Relaxed structures: Fm-3m HfN(100) on Im-3m W(100)

1 cell of HfN(100) on 1 of W(100), with [01-1] along [001]; the film is strained by −1.0% and −1.0% in the plane and +0.5% along its normal. The learned potential PET-MAD placed the film on the substrate, for up to three pairs of terminations. DFT then relaxed up to 6 Å on each side of the interface, with the rest of the substrate held and the rest of the film rigid, and the same atoms of each slab alone.

The interface (6 Hf, 6 N and 8 W atoms), relaxed in r2SCAN+rVV10:
20
Lattice="3.1589 0 0 0 3.1589 0 0 0 38.4" pbc="T T F"
W 1.586 1.579 7.02
W 0.002 0.001 8.415
W 1.58 1.579 10.065
W 0 0 11.609
W 1.579 1.58 13.209
W 3.158 0.002 14.76
W 1.578 1.582 16.384
W 3.157 0.003 17.867
Hf 1.577 1.584 19.771
N 3.156 0.004 20.053
Hf 3.156 0.005 22.233
N 1.577 1.584 22.158
N 3.156 0.005 24.499
Hf 1.577 1.585 24.488
Hf 3.156 0.006 26.744
N 1.576 1.586 26.744
N 0 0.005 29.019
Hf 1.578 1.584 29.003
Hf 0.002 0.006 31.168
N 1.583 1.585 31.382

The strained slab of Fm-3m HfN(100) alone (6 Hf and 6 N atoms), relaxed in r2SCAN+rVV10:
12
Lattice="3.1589 0 0 0 3.1589 0 0 0 25.6" pbc="T T F"
N 3.151 0.012 7.09
Hf 1.571 1.592 7.283
N 1.571 1.592 9.376
Hf 3.151 0.012 9.481
Hf 1.571 1.592 11.615
N 3.151 0.013 11.739
Hf 3.151 0.013 13.927
N 1.571 1.592 13.927
N 3.154 0.012 16.201
Hf 1.573 1.591 16.186
Hf 3.156 0.012 18.351
N 1.578 1.592 18.564
